Relaxed structures from a DFT study of the reaction Ge2H6(g) + H* → GeH3* + GeH4(g) (exchange with a surface group; the molecule's Ge atom gives one of its own H atoms to the leaving group, and takes the surface's) at a surface Ge atom on H-covered Ge(110)

They can include metastable forms and reference structures, such as a clean host or a free molecule. Learned potentials proposed many of the starting structures, and made any amorphous part.

A slab (Ge60H24), relaxed in r2SCAN+rVV10 with the first 24 atoms held:
84
Lattice="12.0007 0 0 0 11.3144 0 0 0 30" pbc="T T F"
H 0 0.889 6
H 4 0.889 6
H 8.001 0.889 6
H 2 3.354 6
H 6 3.354 6
H 10.001 3.354 6
H 0 6.546 6
H 4 6.546 6
H 8.001 6.546 6
H 2 9.011 6
H 6 9.011 6
H 10.001 9.011 6
Ge 0 0 7.257
Ge 4 0 7.257
Ge 8.001 0 7.257
Ge 2 4.243 7.257
Ge 6 4.243 7.257
Ge 10.001 4.243 7.257
Ge 0 5.657 7.257
Ge 4 5.657 7.257
Ge 8.001 5.657 7.257
Ge 2 9.9 7.257
Ge 6 9.9 7.257
Ge 10.001 9.9 7.257
Ge 0 1.415 9.236
Ge 4 1.415 9.236
Ge 8.001 1.415 9.236
Ge 2 2.827 9.236
Ge 6 2.827 9.236
Ge 10.001 2.828 9.236
Ge 0 7.073 9.236
Ge 4 7.073 9.236
Ge 8 7.073 9.236
Ge 2 8.484 9.236
Ge 6 8.484 9.236
Ge 10.001 8.484 9.236
Ge 0 0 11.228
Ge 4 0.001 11.228
Ge 8 0 11.227
Ge 2 4.242 11.228
Ge 6 4.242 11.227
Ge 10 4.242 11.227
Ge 0 5.658 11.228
Ge 4 5.658 11.227
Ge 8 5.658 11.227
Ge 2 9.899 11.228
Ge 6 9.899 11.227
Ge 10.001 9.899 11.228
Ge 0 1.415 13.221
Ge 4 1.415 13.221
Ge 8 1.414 13.22
Ge 2 2.828 13.221
Ge 6 2.828 13.22
Ge 10 2.828 13.22
Ge 0 7.071 13.221
Ge 4 7.072 13.221
Ge 8 7.072 13.22
Ge 2 8.485 13.221
Ge 6 8.485 13.22
Ge 10.001 8.485 13.221
Ge 2 4.258 15.193
Ge 6 4.258 15.192
Ge 10 4.257 15.192
Ge 0 5.641 15.193
Ge 4 5.642 15.193
Ge 8.001 5.641 15.191
Ge 2 9.914 15.194
Ge 6 9.915 15.192
Ge 10.001 9.915 15.192
Ge 0 11.299 15.193
Ge 4 11.298 15.192
Ge 8 11.299 15.191
H 0 0.88 16.447
H 4.001 0.879 16.446
H 8 0.88 16.445
H 2 3.362 16.446
H 6 3.363 16.446
H 10.001 3.361 16.446
H -0.001 6.536 16.447
H 4.001 6.537 16.446
H 8 6.536 16.446
H 1.999 9.018 16.447
H 6.001 9.02 16.447
H 10 9.021 16.447

A slab (Ge62H30), relaxed in r2SCAN+rVV10 with the first 24 atoms held:
92
Lattice="12.0007 0 0 0 11.3144 0 0 0 30" pbc="T T F"
H 0 0.889 6
H 4 0.889 6
H 8.001 0.889 6
H 2 3.354 6
H 6 3.354 6
H 10.001 3.354 6
H 0 6.546 6
H 4 6.546 6
H 8.001 6.546 6
H 2 9.011 6
H 6 9.011 6
H 10.001 9.011 6
Ge 0 0 7.257
Ge 4 0 7.257
Ge 8.001 0 7.257
Ge 2 4.243 7.257
Ge 6 4.243 7.257
Ge 10.001 4.243 7.257
Ge 0 5.657 7.257
Ge 4 5.657 7.257
Ge 8.001 5.657 7.257
Ge 2 9.9 7.257
Ge 6 9.9 7.257
Ge 10.001 9.9 7.257
Ge -0.001 1.416 9.236
Ge 4 1.415 9.237
Ge 8.001 1.415 9.237
Ge 2 2.827 9.237
Ge 6.001 2.826 9.235
Ge 10 2.828 9.236
Ge 0 7.072 9.237
Ge 4 7.074 9.233
Ge 8 7.073 9.236
Ge 2 8.485 9.236
Ge 6 8.486 9.237
Ge 10.001 8.485 9.237
Ge 0 0.003 11.229
Ge 4 0.003 11.232
Ge 8.001 0.002 11.229
Ge 2 4.24 11.231
Ge 6 4.24 11.227
Ge 9.999 4.241 11.229
Ge -0.001 5.656 11.228
Ge 4 5.655 11.219
Ge 7.999 5.657 11.227
Ge 2 9.901 11.227
Ge 6 9.901 11.229
Ge 10.001 9.9 11.229
Ge 0 1.417 13.223
Ge 4.001 1.413 13.231
Ge 7.999 1.413 13.225
Ge 2.002 2.831 13.23
Ge 6 2.829 13.223
Ge 9.999 2.829 13.223
Ge -0.001 7.071 13.22
Ge 4.001 7.072 13.205
Ge 8 7.071 13.22
Ge 1.999 8.485 13.217
Ge 6 8.485 13.22
Ge 10 8.485 13.221
Ge 2 4.266 15.203
Ge 6.004 4.26 15.196
Ge 10.002 4.26 15.195
Ge 4.004 5.644 15.175
Ge 8.003 5.645 15.195
Ge 11.999 5.648 15.197
Ge 1.996 9.91 15.191
Ge 5.998 9.907 15.198
Ge 10 9.914 15.194
Ge -0.001 11.298 15.192
Ge 3.998 11.291 15.202
Ge 7.997 11.294 15.195
H 0.002 0.878 16.447
H 7.996 0.876 16.449
H 5.999 3.359 16.445
H 10.002 3.364 16.449
H 8.006 6.547 16.444
H 11.992 6.549 16.446
H 4.01 6.579 16.401
H 1.983 9.006 16.438
H 6.003 9.004 16.448
H 10.002 9.018 16.448
H 3.998 0.872 16.456
H 2.009 3.374 16.459
H 6.035 5.887 18.286
H 1.999 6.985 18.293
H 4.17 4.288 18.543
H 3.854 8.607 18.488
Ge 4.809 5.545 19.127
Ge 3.23 7.362 19.11
H 5.269 5.238 20.548
H 2.782 7.703 20.528

A slab (Ge62H30), relaxed in r2SCAN+rVV10 with the first 24 atoms held:
92
Lattice="12.0007 0 0 0 11.3144 0 0 0 30" pbc="T T F"
H 0 0.889 6
H 4 0.889 6
H 8.001 0.889 6
H 2 3.354 6
H 6 3.354 6
H 10.001 3.354 6
H 0 6.546 6
H 4 6.546 6
H 8.001 6.546 6
H 2 9.011 6
H 6 9.011 6
H 10.001 9.011 6
Ge 0 0 7.257
Ge 4 0 7.257
Ge 8.001 0 7.257
Ge 2 4.243 7.257
Ge 6 4.243 7.257
Ge 10.001 4.243 7.257
Ge 0 5.657 7.257
Ge 4 5.657 7.257
Ge 8.001 5.657 7.257
Ge 2 9.9 7.257
Ge 6 9.9 7.257
Ge 10.001 9.9 7.257
Ge 0.001 1.415 9.236
Ge 4.001 1.415 9.236
Ge 8.001 1.415 9.237
Ge 2.001 2.826 9.235
Ge 6.001 2.827 9.236
Ge 10.001 2.827 9.236
Ge 0 7.073 9.236
Ge 4.001 7.073 9.235
Ge 8.001 7.073 9.235
Ge 2.001 8.484 9.236
Ge 6.001 8.484 9.236
Ge 10.001 8.485 9.236
Ge 4.002 0 11.227
Ge 8 0 11.229
Ge 2 4.242 11.225
Ge 6.002 4.242 11.226
Ge 10.002 4.241 11.228
Ge 0.001 5.658 11.228
Ge 4.001 5.656 11.225
Ge 8.002 5.657 11.226
Ge 2.002 9.898 11.229
Ge 6.001 9.897 11.229
Ge 10.001 9.899 11.228
Ge 0.002 11.313 11.227
Ge 0.002 1.41 13.221
Ge 4.003 1.416 13.22
Ge 8.001 1.413 13.223
Ge 2.001 2.825 13.216
Ge 6.002 2.831 13.221
Ge 10.003 2.824 13.22
Ge 0.002 7.072 13.222
Ge 4.002 7.065 13.22
Ge 8.002 7.073 13.218
Ge 2.004 8.484 13.223
Ge 6 8.483 13.223
Ge 10.003 8.485 13.221
Ge 1.997 4.249 15.19
Ge 6.008 4.26 15.196
Ge 10.003 4.256 15.19
Ge 0.002 5.639 15.192
Ge 3.998 5.631 15.192
Ge 8.008 5.644 15.189
Ge 2.006 9.914 15.196
Ge 5.999 9.914 15.195
Ge 10.002 9.913 15.194
Ge 0.003 11.296 15.195
Ge 4.003 11.304 15.193
Ge 8.001 11.296 15.194
H 0.003 0.879 16.447
H 4.004 0.894 16.442
H 8.001 0.877 16.448
H 1.987 3.344 16.437
H 6.021 3.351 16.44
H 10 3.362 16.446
H 0.005 6.533 16.447
H 3.981 6.543 16.433
H 8.018 6.543 16.44
H 2.011 9.017 16.45
H 5.994 9.017 16.447
H 10.001 9.016 16.447
H 3.853 3.993 18.12
H 6.173 7.069 18.152
H 3.884 7.592 18.939
Ge 5.143 6.786 19.239
Ge 4.645 4.441 19.343
H 5.935 3.631 19.407
H 3.821 4.137 20.59
H 5.711 7.252 20.576

A slab (Ge62H30), relaxed in r2SCAN+rVV10 with the first 24 atoms held:
92
Lattice="12.0007 0 0 0 11.3144 0 0 0 30" pbc="T T F"
H 0 0.889 6
H 4 0.889 6
H 8.001 0.889 6
H 2 3.354 6
H 6 3.354 6
H 10.001 3.354 6
H 0 6.546 6
H 4 6.546 6
H 8.001 6.546 6
H 2 9.011 6
H 6 9.011 6
H 10.001 9.011 6
Ge 0 0 7.257
Ge 4 0 7.257
Ge 8.001 0 7.257
Ge 2 4.243 7.257
Ge 6 4.243 7.257
Ge 10.001 4.243 7.257
Ge 0 5.657 7.257
Ge 4 5.657 7.257
Ge 8.001 5.657 7.257
Ge 2 9.9 7.257
Ge 6 9.9 7.257
Ge 10.001 9.9 7.257
Ge 0 1.416 9.236
Ge 4.001 1.416 9.237
Ge 8.001 1.416 9.236
Ge 2 2.827 9.236
Ge 6.001 2.827 9.237
Ge 10.001 2.827 9.236
Ge 0 7.072 9.237
Ge 4.001 7.072 9.236
Ge 8 7.072 9.237
Ge 2 8.484 9.235
Ge 6.001 8.484 9.235
Ge 10.001 8.484 9.237
Ge 0.001 0.002 11.228
Ge 4.001 0.002 11.229
Ge 8.001 0.002 11.228
Ge 2.002 4.24 11.23
Ge 6 4.24 11.23
Ge 10.001 4.242 11.227
Ge 0.001 5.656 11.228
Ge 4.001 5.657 11.227
Ge 8.001 5.656 11.228
Ge 2.001 9.901 11.224
Ge 6.001 9.901 11.224
Ge 10.001 9.9 11.228
Ge 0.001 1.417 13.221
Ge 4.002 1.407 13.23
Ge 8.001 1.417 13.221
Ge 2.004 2.827 13.225
Ge 5.998 2.827 13.226
Ge 10.002 2.83 13.222
Ge 0.001 7.071 13.22
Ge 4.002 7.073 13.218
Ge 8.002 7.072 13.22
Ge 2.001 8.485 13.214
Ge 6.002 8.485 13.214
Ge 10.002 8.485 13.22
Ge 2.004 4.262 15.195
Ge 6 4.263 15.196
Ge 10.002 4.261 15.194
Ge 0.002 5.644 15.193
Ge 4.001 5.649 15.194
Ge 8.001 5.645 15.194
Ge 1.996 9.909 15.189
Ge 6.009 9.908 15.189
Ge 10.003 9.915 15.192
Ge 0.002 11.299 15.191
Ge 4.003 11.285 15.203
Ge 8.003 11.299 15.19
H 0.004 0.879 16.446
H 8 0.878 16.446
H 10.002 3.364 16.447
H 0.005 6.541 16.446
H 8 6.542 16.447
H 4 6.551 16.445
H 1.978 8.998 16.43
H 6.029 8.998 16.431
H 10.003 9.02 16.446
H 4.004 0.868 16.456
H 2.005 3.368 16.45
H 5.998 3.368 16.451
H 4.003 9.822 18.208
H 5.229 7.742 18.749
H 2.757 7.787 18.863
Ge 4.022 8.598 19.119
Ge 4.145 9.279 21.415
H 5.386 10.133 21.647
H 2.918 10.098 21.795
H 4.217 8.062 22.33

A slab (Ge61H26), relaxed in r2SCAN+rVV10 with the first 24 atoms held:
87
Lattice="12.0007 0 0 0 11.3144 0 0 0 30" pbc="T T F"
H 0 0.889 6
H 4 0.889 6
H 8.001 0.889 6
H 2 3.354 6
H 6 3.354 6
H 10.001 3.354 6
H 0 6.546 6
H 4 6.546 6
H 8.001 6.546 6
H 2 9.011 6
H 6 9.011 6
H 10.001 9.011 6
Ge 0 0 7.257
Ge 4 0 7.257
Ge 8.001 0 7.257
Ge 2 4.243 7.257
Ge 6 4.243 7.257
Ge 10.001 4.243 7.257
Ge 0 5.657 7.257
Ge 4 5.657 7.257
Ge 8.001 5.657 7.257
Ge 2 9.9 7.257
Ge 6 9.9 7.257
Ge 10.001 9.9 7.257
Ge 0 1.416 9.235
Ge 4 1.415 9.237
Ge 7.999 1.416 9.235
Ge 2.002 2.829 9.236
Ge 5.998 2.829 9.237
Ge 10 2.828 9.235
Ge 0.002 7.074 9.234
Ge 4 7.07 9.244
Ge 7.999 7.072 9.235
Ge 2.001 8.484 9.236
Ge 5.999 8.483 9.235
Ge 10 8.482 9.234
Ge 2.002 4.243 11.228
Ge 5.998 4.245 11.229
Ge 10.003 4.25 11.221
Ge 0.003 5.661 11.226
Ge 4 5.663 11.249
Ge 8 5.66 11.228
Ge 2 9.898 11.227
Ge 6 9.895 11.227
Ge 9.998 9.895 11.225
Ge 4.001 11.311 11.228
Ge 8 11.313 11.224
Ge 11.997 11.31 11.223
Ge 4.003 1.405 13.224
Ge 8.008 1.427 13.204
Ge 11.994 1.413 13.21
Ge 1.998 2.812 13.207
Ge 5.999 2.825 13.216
Ge 10.003 2.838 13.211
Ge -0.001 7.071 13.222
Ge 8.001 7.071 13.224
Ge 1.995 8.491 13.225
Ge 6.005 8.49 13.228
Ge 10 8.486 13.222
Ge 3.998 7.083 13.255
Ge 8.019 0.012 15.177
Ge 2.001 4.239 15.17
Ge 5.989 4.255 15.187
Ge 9.999 4.257 15.19
Ge 0.004 5.633 15.188
Ge 3.988 5.646 15.234
Ge 7.993 5.636 15.193
Ge 1.995 9.924 15.194
Ge 6.031 9.937 15.185
Ge 10.004 9.924 15.189
Ge -0.001 11.311 15.188
Ge 4.008 11.292 15.204
H 8.019 0.906 16.431
H 11.996 0.897 16.438
H 1.996 3.354 16.433
H 5.992 3.363 16.445
H 10.001 3.354 16.438
H 0.005 6.53 16.44
H 7.99 6.532 16.448
H 1.963 9.026 16.445
H 9.994 9.035 16.448
H 6.094 9.052 16.441
H 4.006 0.88 16.453
Ge 3.838 6.675 17.433
H 4.385 8.093 17.523
H 2.372 6.687 17.865
H 4.618 5.78 18.397
